Relaxed structures from a DFT study of Al(CH3CH(CH2)CH3)I adsorbed on Al-terminated θ-CuAl2(001)

They can include metastable forms and reference structures, such as a clean host or a free molecule. Learned potentials proposed many of the starting structures, and made any amorphous part.

A slab (Al65C4Cu24H9I), relaxed in rev-vdW-DF2 with the first 48 atoms held:
103
Lattice="12.0884 0 0 0 12.0884 0 0 0 25" pbc="T T F"
Al 3.979 0.957 6
Al 10.023 0.957 6
Al 0.957 2.065 6
Al 7.001 2.065 6
Al 5.088 3.979 6
Al 11.132 3.979 6
Al 2.065 5.088 6
Al 8.11 5.088 6
Al 3.979 7.001 6
Al 10.023 7.001 6
Al 0.957 8.11 6
Al 7.001 8.11 6
Al 5.088 10.023 6
Al 11.132 10.023 6
Al 2.065 11.132 6
Al 8.11 11.132 6
Cu 0 0 7.218
Cu 6.044 0 7.218
Cu 3.022 3.022 7.218
Cu 9.066 3.022 7.218
Cu 0 6.044 7.218
Cu 6.044 6.044 7.218
Cu 3.022 9.066 7.218
Cu 9.066 9.066 7.218
Al 2.065 0.957 8.435
Al 8.11 0.957 8.435
Al 5.088 2.065 8.435
Al 11.132 2.065 8.435
Al 0.957 3.979 8.435
Al 7.001 3.979 8.435
Al 3.979 5.088 8.435
Al 10.023 5.088 8.435
Al 2.065 7.001 8.435
Al 8.11 7.001 8.435
Al 5.088 8.11 8.435
Al 11.132 8.11 8.435
Al 0.957 10.023 8.435
Al 7.001 10.023 8.435
Al 3.979 11.132 8.435
Al 10.023 11.132 8.435
Cu 0 0 9.653
Cu 6.044 0 9.653
Cu 3.022 3.022 9.653
Cu 9.066 3.022 9.653
Cu 0 6.044 9.653
Cu 6.044 6.044 9.653
Cu 3.022 9.066 9.653
Cu 9.066 9.066 9.653
Al 10.031 0.938 10.809
Al 1.002 2.024 10.847
Al 6.996 2.081 10.823
Al 11.175 3.938 10.803
Al 5.099 3.978 10.825
Al 2.082 5.107 10.799
Al 8.127 5.106 10.809
Al 3.96 7.007 10.811
Al 10.018 6.996 10.824
Al 0.945 8.13 10.812
Al 6.963 8.152 10.805
Al 11.15 10.013 10.812
Al 5.049 10.066 10.84
Al 8.132 11.148 10.796
Al 3.951 0.931 10.865
Al 2.079 11.145 10.917
Cu 6.058 0.025 12.113
Cu 3.041 3.034 12.118
Cu 9.086 3.014 12.122
Cu 12.084 6.035 12.117
Cu 6.036 6.069 12.121
Cu 2.994 9.099 12.14
Cu 9.055 9.062 12.116
Cu 0.035 12.063 12.143
Al 8.19 0.895 13.086
Al 5.164 2.147 13.088
Al 11.149 2.08 13.107
Al 0.939 3.981 13.094
Al 7.011 3.995 13.116
Al 9.989 5.114 13.089
Al 3.929 5.158 13.098
Al 2.055 7.01 13.128
Al 8.138 6.966 13.09
Al 5.101 8.135 13.106
Al 11.192 8.173 13.059
Al 7 10.011 13.092
Al 10.04 11.112 13.135
Al 0.949 10.017 13.305
Al 1.79 1.277 13.415
Al 4.281 10.877 13.387
Al 3.15 0.126 15.311
H 6.253 0.021 15.674
I 1.296 10.349 16.058
H 6.581 1.631 16.366
C 6.408 0.572 16.62
H 4.111 2.073 16.643
C 3.927 1.018 16.918
H 4.829 10.415 17.001
H 7.325 0.179 17.087
C 5.196 0.407 17.539
H 3.112 1.039 17.665
C 4.998 11.024 17.908
H 5.883 10.617 18.42
H 5.414 0.96 18.474
H 4.128 10.887 18.568

A slab (Al65C4Cu24H9I), relaxed in rev-vdW-DF2 with the first 48 atoms held:
103
Lattice="12.0884 0 0 0 12.0884 0 0 0 25" pbc="T T F"
Al 3.979 0.957 6
Al 10.023 0.957 6
Al 0.957 2.065 6
Al 7.001 2.065 6
Al 5.088 3.979 6
Al 11.132 3.979 6
Al 2.065 5.088 6
Al 8.11 5.088 6
Al 3.979 7.001 6
Al 10.023 7.001 6
Al 0.957 8.11 6
Al 7.001 8.11 6
Al 5.088 10.023 6
Al 11.132 10.023 6
Al 2.065 11.132 6
Al 8.11 11.132 6
Cu 0 0 7.218
Cu 6.044 0 7.218
Cu 3.022 3.022 7.218
Cu 9.066 3.022 7.218
Cu 0 6.044 7.218
Cu 6.044 6.044 7.218
Cu 3.022 9.066 7.218
Cu 9.066 9.066 7.218
Al 2.065 0.957 8.435
Al 8.11 0.957 8.435
Al 5.088 2.065 8.435
Al 11.132 2.065 8.435
Al 0.957 3.979 8.435
Al 7.001 3.979 8.435
Al 3.979 5.088 8.435
Al 10.023 5.088 8.435
Al 2.065 7.001 8.435
Al 8.11 7.001 8.435
Al 5.088 8.11 8.435
Al 11.132 8.11 8.435
Al 0.957 10.023 8.435
Al 7.001 10.023 8.435
Al 3.979 11.132 8.435
Al 10.023 11.132 8.435
Cu 0 0 9.653
Cu 6.044 0 9.653
Cu 3.022 3.022 9.653
Cu 9.066 3.022 9.653
Cu 0 6.044 9.653
Cu 6.044 6.044 9.653
Cu 3.022 9.066 9.653
Cu 9.066 9.066 9.653
Al 3.965 0.936 10.812
Al 9.989 0.918 10.806
Al 0.951 2.069 10.827
Al 6.982 2.062 10.811
Al 5.103 3.959 10.799
Al 11.149 3.96 10.809
Al 2.108 5.127 10.803
Al 8.122 5.087 10.823
Al 4.024 7.042 10.849
Al 10.02 6.984 10.824
Al 0.964 8.129 10.812
Al 11.153 10.007 10.799
Al 2.083 11.139 10.813
Al 8.079 11.097 10.828
Al 6.972 8.137 10.867
Al 5.1 10.011 10.917
Cu 12.075 0.003 12.119
Cu 3.015 3.027 12.118
Cu 9.057 2.996 12.122
Cu 6.061 6.033 12.119
Cu 0.019 6.052 12.122
Cu 9.081 9.039 12.111
Cu 3.056 9.09 12.147
Cu 6.011 12.066 12.133
Al 2.13 0.883 13.063
Al 8.123 0.924 13.103
Al 5.077 2.061 13.128
Al 11.159 2.1 13.093
Al 6.952 3.911 13.1
Al 0.922 3.953 13.091
Al 3.961 5.076 13.096
Al 10.04 5.064 13.123
Al 8.192 6.909 13.08
Al 2.079 6.981 13.107
Al 11.208 8.167 13.095
Al 0.972 10.041 13.138
Al 10.013 11.14 13.095
Al 7.258 10.249 13.328
Al 3.98 11.131 13.318
Al 4.791 7.769 13.428
Al 6.177 8.927 15.289
H 9.105 8.309 15.588
I 4.377 10.798 16.091
H 8.451 10.582 16.416
H 7.13 6.989 16.615
C 8.772 8.427 16.642
C 7.272 8.081 16.721
H 10.095 10.142 16.941
C 9.029 9.881 17.041
H 9.475 6.427 17.163
H 10.691 7.707 17.408
C 9.617 7.469 17.487
H 6.876 8.345 17.719
H 8.736 10.05 18.091
H 9.332 7.535 18.549

A slab (Al65C4Cu24H9I), relaxed in rev-vdW-DF2 with the first 48 atoms held:
103
Lattice="12.0884 0 0 0 12.0884 0 0 0 25" pbc="T T F"
Al 3.979 0.957 6
Al 10.023 0.957 6
Al 0.957 2.065 6
Al 7.001 2.065 6
Al 5.088 3.979 6
Al 11.132 3.979 6
Al 2.065 5.088 6
Al 8.11 5.088 6
Al 3.979 7.001 6
Al 10.023 7.001 6
Al 0.957 8.11 6
Al 7.001 8.11 6
Al 5.088 10.023 6
Al 11.132 10.023 6
Al 2.065 11.132 6
Al 8.11 11.132 6
Cu 0 0 7.218
Cu 6.044 0 7.218
Cu 3.022 3.022 7.218
Cu 9.066 3.022 7.218
Cu 0 6.044 7.218
Cu 6.044 6.044 7.218
Cu 3.022 9.066 7.218
Cu 9.066 9.066 7.218
Al 2.065 0.957 8.435
Al 8.11 0.957 8.435
Al 5.088 2.065 8.435
Al 11.132 2.065 8.435
Al 0.957 3.979 8.435
Al 7.001 3.979 8.435
Al 3.979 5.088 8.435
Al 10.023 5.088 8.435
Al 2.065 7.001 8.435
Al 8.11 7.001 8.435
Al 5.088 8.11 8.435
Al 11.132 8.11 8.435
Al 0.957 10.023 8.435
Al 7.001 10.023 8.435
Al 3.979 11.132 8.435
Al 10.023 11.132 8.435
Cu 0 0 9.653
Cu 6.044 0 9.653
Cu 3.022 3.022 9.653
Cu 9.066 3.022 9.653
Cu 0 6.044 9.653
Cu 6.044 6.044 9.653
Cu 3.022 9.066 9.653
Cu 9.066 9.066 9.653
Al 3.987 0.936 10.81
Al 0.956 2.08 10.817
Al 5.133 3.936 10.803
Al 11.146 3.978 10.818
Al 2.081 5.103 10.809
Al 8.126 5.106 10.797
Al 3.971 6.993 10.819
Al 10.002 7.009 10.81
Al 6.99 8.129 10.812
Al 0.913 8.155 10.803
Al 5.107 10.012 10.812
Al 2.084 11.148 10.797
Al 9.992 0.926 10.859
Al 7.051 2.019 10.853
Al 11.086 10.073 10.853
Al 8.121 11.144 10.915
Cu 0.008 0.021 12.119
Cu 3.047 3.013 12.121
Cu 9.087 3.029 12.119
Cu 6.04 6.029 12.114
Cu 12.079 6.069 12.121
Cu 3.007 9.062 12.114
Cu 9.041 9.104 12.146
Cu 6.082 12.064 12.146
Al 2.144 0.898 13.085
Al 5.112 2.083 13.105
Al 11.221 2.154 13.053
Al 0.975 3.997 13.116
Al 6.992 3.984 13.101
Al 3.944 5.114 13.086
Al 9.965 5.166 13.085
Al 2.092 6.966 13.086
Al 8.091 7.016 13.13
Al 11.148 8.134 13.105
Al 5.136 8.158 13.054
Al 0.962 10.014 13.1
Al 3.994 11.113 13.13
Al 6.98 10.002 13.285
Al 7.841 1.28 13.437
Al 10.346 10.864 13.436
Al 9.134 0.069 15.367
H 12.035 1.084 15.629
H 10.149 2.967 15.627
I 7.26 10.281 16.035
C 0.054 1.289 16.712
C 10.351 3.076 16.709
H 0.839 2.054 16.825
H 11.113 3.863 16.825
H 0.408 0.36 17.185
C 9.733 0.666 17.181
H 9.419 3.427 17.18
C 10.813 1.748 17.312
H 8.809 0.988 17.696
H 10.059 11.83 17.695
H 10.988 1.925 18.392

A slab (Al65C4Cu24H9I), relaxed in rev-vdW-DF2 with the first 48 atoms held:
103
Lattice="12.0884 0 0 0 12.0884 0 0 0 25" pbc="T T F"
Al 3.979 0.957 6
Al 10.023 0.957 6
Al 0.957 2.065 6
Al 7.001 2.065 6
Al 5.088 3.979 6
Al 11.132 3.979 6
Al 2.065 5.088 6
Al 8.11 5.088 6
Al 3.979 7.001 6
Al 10.023 7.001 6
Al 0.957 8.11 6
Al 7.001 8.11 6
Al 5.088 10.023 6
Al 11.132 10.023 6
Al 2.065 11.132 6
Al 8.11 11.132 6
Cu 0 0 7.218
Cu 6.044 0 7.218
Cu 3.022 3.022 7.218
Cu 9.066 3.022 7.218
Cu 0 6.044 7.218
Cu 6.044 6.044 7.218
Cu 3.022 9.066 7.218
Cu 9.066 9.066 7.218
Al 2.065 0.957 8.435
Al 8.11 0.957 8.435
Al 5.088 2.065 8.435
Al 11.132 2.065 8.435
Al 0.957 3.979 8.435
Al 7.001 3.979 8.435
Al 3.979 5.088 8.435
Al 10.023 5.088 8.435
Al 2.065 7.001 8.435
Al 8.11 7.001 8.435
Al 5.088 8.11 8.435
Al 11.132 8.11 8.435
Al 0.957 10.023 8.435
Al 7.001 10.023 8.435
Al 3.979 11.132 8.435
Al 10.023 11.132 8.435
Cu 0 0 9.653
Cu 6.044 0 9.653
Cu 3.022 3.022 9.653
Cu 9.066 3.022 9.653
Cu 0 6.044 9.653
Cu 6.044 6.044 9.653
Cu 3.022 9.066 9.653
Cu 9.066 9.066 9.653
Al 3.961 0.947 10.811
Al 0.92 2.074 10.819
Al 6.986 2.08 10.818
Al 5.089 3.972 10.805
Al 11.125 3.96 10.818
Al 2.06 5.086 10.833
Al 8.122 5.095 10.818
Al 3.961 6.987 10.819
Al 10.014 6.984 10.814
Al 0.943 8.119 10.811
Al 6.986 8.128 10.818
Al 5.094 10.026 10.823
Al 11.138 10.017 10.812
Al 2.068 11.147 10.818
Al 8.136 11.169 10.796
Al 10.044 0.986 10.897
Cu 6.054 0.025 12.129
Cu 12.076 0.015 12.121
Cu 2.988 3.026 12.124
Cu 9.04 3.01 12.134
Cu 0.001 6.046 12.121
Cu 6.042 6.063 12.123
Cu 3.015 9.073 12.128
Cu 9.053 9.051 12.111
Al 9.906 11.169 13.033
Al 2.083 0.919 13.096
Al 5.075 2.114 13.092
Al 0.834 3.888 13.063
Al 6.939 3.971 13.095
Al 3.963 5.104 13.115
Al 10.023 5.076 13.133
Al 8.168 6.938 13.088
Al 2.105 6.965 13.101
Al 11.155 8.139 13.104
Al 5.124 8.169 13.096
Al 0.91 10.001 13.1
Al 6.984 10.023 13.107
Al 3.956 11.168 13.115
Al 8.004 1.046 13.284
Al 11.028 2.04 13.391
Al 10.151 0.547 15.307
H 0.572 10.946 15.519
I 7.673 1.362 16.096
H 0.865 1.259 16.189
C 0.374 11.246 16.575
H 2.258 0.264 16.685
H 10.401 10.535 16.72
C 10.953 11.493 16.73
C 1.181 0.429 16.845
H 0.319 9.161 17.218
H 1.935 9.908 17.322
C 0.856 10.092 17.457
H 10.746 11.954 17.714
H 1.039 0.76 17.887
H 0.681 10.319 18.521
